Relaxed structures: Pnnm CuSe2(010) on R-3 Zn2SiO4(11-20)

4 cells of CuSe2(010) on 1 of Zn2SiO4(11-20), with [10-2] along [1-10-1]; the film is strained by +4.1% and −4.3% in the plane and +0.5% along its normal. The learned potential PET-MAD placed the film on the substrate, for up to three pairs of terminations. DFT then relaxed up to 6 Å on each side of the interface, with the rest of the substrate held and the rest of the film rigid, and the same atoms of each slab alone.

The interface (16 Cu, 72 O, 32 Se, 18 Si and 36 Zn atoms), relaxed in r2SCAN+rVV10:
174
Lattice="8.6096 0 0 3.3351 8.6613 0 0 0 46.08" pbc="T T F"
O 8.684 4.381 6.974
O 9.602 6.922 7.114
O 4.061 8.272 7.07
Zn 10.823 8.157 7.72
Si 9.253 5.581 7.88
Zn 8.244 3.01 8.074
O 5.051 5.877 8.304
Si 4.641 7.501 8.36
Zn 3.703 4.579 8.521
O 4.009 2.663 8.807
O 10.504 4.941 8.809
O 5.826 0.619 8.935
Zn 2.526 1.467 8.925
O 6.006 8.242 8.943
O 6.563 3.193 8.987
O 8.174 5.96 9.103
O 9.342 2.069 9.285
O 3.308 7.55 9.316
Zn 6.488 5.13 9.426
Zn 7.935 7.847 9.417
Si 5.45 2.108 9.454
Zn 10.287 5.185 10.728
Si 9.295 2.236 10.921
O 5.241 2.154 11.084
Zn 11.492 8.023 11.074
O 2.201 1.712 11.314
O 6.106 5.146 11.344
O 9.058 3.774 11.38
O 7.564 7.919 11.394
O 3.493 4.74 11.532
O 9.965 6.921 11.46
O 8.204 1.232 11.555
O 4.504 7.253 11.814
Zn 3.655 2.84 11.993
Zn 5.882 8.566 12.04
Si 4.739 5.677 12.061
Zn 6.537 1.642 12.441
Si 8.729 7.419 12.397
Zn 7.589 4.559 12.468
O 9.291 8.656 13.293
O 8.286 6.162 13.35
O 7.017 3.107 13.615
O 4.928 5.554 13.677
O 3.659 2.5 13.942
O 2.654 0.005 13.999
Zn 4.356 4.102 14.824
Si 3.216 1.243 14.895
Zn 5.408 7.019 14.851
Zn 6.175 0.094 15.23
Si 7.24 3.008 15.234
Zn 8.387 5.865 15.3
O 7.514 1.449 15.613
O 8.507 3.948 15.677
O 4.462 0.768 15.833
O 2.026 1.714 15.916
O 5.862 3.544 15.919
O 9.869 6.967 15.885
O 2.959 4.897 15.973
O 3.86 7.432 15.966
O 6.76 6.513 16.144
Zn 0.487 0.656 16.435
Zn 1.654 3.529 16.479
Si 2.686 6.431 16.482
Zn 4.319 0.801 17.772
Zn 5.486 3.675 17.815
Si 6.622 6.561 17.768
O 2.548 6.479 18.106
O 8.72 0.786 18.331
O 3.947 2.617 18.334
O 5.447 5.56 18.285
O 6.348 8.095 18.277
O 1.511 3.563 18.417
O 8.049 6.025 18.365
O 6.075 0.383 18.573
O 7.068 2.882 18.638
Zn 9.53 7.127 18.95
Si 7.341 1.323 19.017
Zn 8.407 4.237 19.02
Zn 1.617 0.228 19.426
Si 2.757 3.088 19.355
Zn 3.899 5.973 19.399
O 2.313 1.831 20.308
O 3.319 4.325 20.251
O 7.565 1.223 20.636
O 4.379 7.438 20.573
O 9.631 6.83 20.9
O 8.626 4.336 20.957
Zn 8.045 2.689 21.809
Zn 10.328 8.433 21.782
Si 9.188 5.573 21.853
Zn 3.505 4.394 22.205
Si 4.576 7.328 22.194
Zn 2.375 1.513 22.259
O 4.84 5.761 22.529
O 5.84 8.264 22.657
O 3.864 2.595 22.845
O 6.455 3.084 22.819
O 10.411 5.082 22.796
O 7.984 6.069 22.845
O 5.588 0.545 22.937
O 3.202 7.87 22.886
O 9.384 2.182 23.151
Zn 6.46 4.969 23.244
Si 5.313 2.088 23.4
Zn 7.596 7.86 23.47
Zn 10.196 5.041 24.727
Si 9.221 2.185 24.775
Zn 11.361 7.893 24.781
O 5.242 2.2 25.03
O 6.1 5.077 25.117
O 9.746 6.864 25.204
O 8.056 1.149 25.257
O 8.893 3.704 25.303
O 3.39 4.525 25.297
O 2.005 1.614 25.439
O 7.448 8.142 25.412
O 4.343 7.014 25.487
Si 4.661 5.436 25.821
Zn 3.568 2.677 25.924
Zn 5.614 8.415 26.023
Zn 6.508 1.596 26.314
Si 8.668 7.464 26.289
Zn 7.457 4.656 26.42
O 9.536 8.551 27.148
O 7.958 6.355 27.238
O 4.965 5.024 27.342
Se 4.207 1.489 28.107
Se 7.503 3.09 28.317
Se 10.51 5.263 28.389
Se 5.049 7.664 28.396
Cu 6.778 0.32 29.109
Cu 4.211 5.178 29.106
Cu 7.24 6.889 29.126
Cu 9.728 3.03 29.248
Se 0.588 0.613 29.648
Se 3.412 2.77 29.827
Se 6.448 4.574 29.874
Se 9.525 6.754 29.865
Se 6.314 1.381 31.351
Se 6.708 8.003 31.411
Se 3.762 5.879 31.451
Se 9.301 3.703 31.618
Cu 4.367 8.318 32.121
Cu 4.019 1.756 32.154
Cu 6.989 3.977 32.228
Cu 10.003 6.112 32.242
Se 10.638 8.523 32.818
Se 1.69 2.033 32.919
Se 4.688 4.26 32.869
Se 7.629 6.465 32.886
Se 4.471 0.997 34.611
Se 7.457 3.162 34.611
Se 10.443 5.327 34.611
Se 4.82 7.493 34.611
Cu 6.799 0.735 35.343
Cu 1.175 2.901 35.343
Cu 4.161 5.066 35.343
Cu 7.148 7.231 35.343
Se 0.534 0.474 35.979
Se 3.521 2.639 35.979
Se 6.507 4.805 35.979
Se 9.493 6.97 35.979
Se 6.356 1.467 37.892
Se 9.342 3.632 37.892
Se 3.718 5.798 37.892
Se 6.705 7.963 37.892
Cu 3.962 1.83 38.258
Cu 6.948 3.995 38.258
Cu 9.934 6.16 38.258
Cu 4.31 8.326 38.258
Se 1.73 1.933 39.185
Se 4.717 4.099 39.185
Se 7.703 6.264 39.185
Se 10.689 8.429 39.185

The slab of R-3 Zn2SiO4(11-20) alone (72 O, 18 Si and 36 Zn atoms), relaxed in r2SCAN+rVV10:
126
Lattice="8.6096 0 0 3.3351 8.6613 0 0 0 33.6" pbc="T T F"
O 8.684 4.381 6.649
O 4.061 8.272 6.745
O 9.602 6.922 6.788
Zn 10.823 8.157 7.394
Si 9.253 5.581 7.554
Zn 8.244 3.01 7.749
O 5.051 5.877 7.979
Si 4.641 7.501 8.034
Zn 3.703 4.579 8.195
O 4.009 2.663 8.481
O 10.504 4.941 8.484
O 5.826 0.619 8.61
Zn 2.526 1.467 8.6
O 6.006 8.242 8.617
O 6.563 3.193 8.662
O 8.174 5.96 8.778
O 9.342 2.069 8.96
O 3.308 7.55 8.991
Si 5.45 2.108 9.129
Zn 6.488 5.13 9.101
Zn 7.935 7.847 9.091
Zn 10.287 5.185 10.402
Si 9.295 2.236 10.596
Zn 11.492 8.023 10.749
O 5.241 2.154 10.758
O 2.201 1.712 10.989
O 6.106 5.146 11.018
O 9.058 3.774 11.055
O 9.965 6.921 11.134
O 7.564 7.919 11.069
O 8.204 1.232 11.23
O 3.493 4.74 11.207
O 4.504 7.253 11.488
Zn 3.655 2.84 11.667
Si 4.739 5.677 11.735
Zn 5.882 8.566 11.715
Zn 6.537 1.642 12.116
Zn 7.589 4.559 12.143
Si 8.729 7.419 12.072
O 8.286 6.162 13.025
O 9.291 8.656 12.968
O 7.017 3.107 13.29
O 4.928 5.554 13.352
O 3.659 2.5 13.617
O 2.654 0.005 13.674
Zn 4.356 4.102 14.499
Zn 5.408 7.019 14.526
Si 3.216 1.243 14.569
Zn 6.175 0.094 14.904
Si 7.24 3.008 14.909
Zn 8.387 5.865 14.975
O 7.514 1.449 15.287
O 8.507 3.948 15.352
O 4.462 0.768 15.508
O 2.026 1.714 15.591
O 5.862 3.544 15.594
O 2.959 4.897 15.648
O 9.869 6.967 15.559
O 3.86 7.432 15.64
O 6.76 6.513 15.818
Zn 0.487 0.656 16.11
Zn 1.654 3.529 16.153
Si 2.686 6.431 16.157
Zn 4.319 0.801 17.446
Si 6.622 6.561 17.442
Zn 5.486 3.675 17.49
O 2.548 6.479 17.781
O 8.72 0.786 18.006
O 3.947 2.617 18.009
O 5.447 5.56 17.959
O 8.049 6.025 18.04
O 6.348 8.095 17.952
O 1.511 3.563 18.092
O 6.075 0.383 18.248
O 7.068 2.882 18.312
Zn 9.53 7.127 18.625
Si 7.341 1.323 18.691
Zn 8.407 4.237 18.695
Si 2.757 3.088 19.03
Zn 1.617 0.228 19.101
Zn 3.899 5.973 19.074
O 3.319 4.325 19.926
O 2.313 1.831 19.983
O 4.379 7.438 20.248
O 7.565 1.223 20.31
O 8.626 4.336 20.632
O 9.631 6.83 20.575
Zn 8.045 2.689 21.484
Si 9.188 5.573 21.528
Zn 10.328 8.433 21.457
Zn 2.319 1.487 21.933
Zn 3.421 4.423 21.886
Si 4.566 7.316 21.865
O 4.799 5.737 22.104
O 6.376 3.098 22.367
O 5.814 8.25 22.396
O 5.523 0.558 22.546
O 10.353 5.074 22.533
O 7.953 6.073 22.467
O 3.768 2.618 22.62
O 3.202 7.85 22.588
O 9.343 2.184 22.842
Zn 6.426 4.967 22.834
Si 5.287 2.095 23.007
Zn 7.632 7.804 23.208
Si 9.131 2.223 24.47
Zn 9.987 5.151 24.507
Zn 11.434 7.864 24.51
O 5.249 2.273 24.642
O 6.007 5.506 24.578
O 9.734 7.041 24.798
O 8.019 1.137 24.935
Zn 3.449 2.869 24.989
O 8.746 3.716 24.99
O 3.312 4.756 24.97
O 1.967 1.673 25.11
O 7.418 8.092 25.124
Zn 5.604 8.414 25.412
Si 4.684 5.491 25.55
O 4.26 7.114 25.638
Zn 6.339 1.331 25.857
Si 8.668 7.422 26.038
Zn 7.132 4.803 26.139
O 5.287 4.668 26.797
O 8.304 6.075 26.784
O 9.268 8.603 26.948

The strained slab of Pnnm CuSe2(010) alone (16 Cu and 32 Se atoms), relaxed in r2SCAN+rVV10:
48
Lattice="8.6096 0 0 3.3351 8.6613 0 0 0 24" pbc="T T F"
Se 4.535 0.835 6.521
Se 7.521 3 6.52
Se 10.508 5.166 6.52
Se 4.884 7.331 6.521
Cu 6.763 0.755 7.421
Cu 1.139 2.921 7.421
Cu 4.126 5.086 7.421
Cu 7.112 7.251 7.421
Se 0.532 0.449 7.706
Se 3.518 2.615 7.705
Se 6.504 4.78 7.705
Se 9.49 6.946 7.704
Se 6.316 1.58 9.732
Se 9.303 3.745 9.732
Se 3.679 5.91 9.731
Se 6.665 8.075 9.731
Cu 3.993 1.84 10.392
Cu 6.979 4.005 10.391
Cu 9.966 6.17 10.393
Cu 4.342 8.336 10.389
Se 1.671 2.07 11.053
Se 4.658 4.235 11.053
Se 7.644 6.4 11.053
Se 10.63 8.566 11.053
Se 4.47 0.991 12.854
Se 7.456 3.156 12.854
Se 10.442 5.322 12.854
Se 4.819 7.487 12.854
Cu 6.798 0.73 13.585
Cu 1.174 2.895 13.585
Cu 4.16 5.06 13.585
Cu 7.147 7.226 13.585
Se 0.533 0.468 14.222
Se 3.52 2.634 14.222
Se 6.506 4.799 14.222
Se 9.492 6.964 14.222
Se 6.355 1.461 16.134
Se 9.341 3.626 16.134
Se 3.718 5.792 16.134
Se 6.704 7.957 16.134
Cu 3.961 1.824 16.5
Cu 6.947 3.989 16.5
Cu 9.933 6.155 16.5
Cu 4.31 8.32 16.5
Se 1.73 1.928 17.428
Se 4.716 4.093 17.428
Se 7.702 6.258 17.428
Se 10.688 8.424 17.428
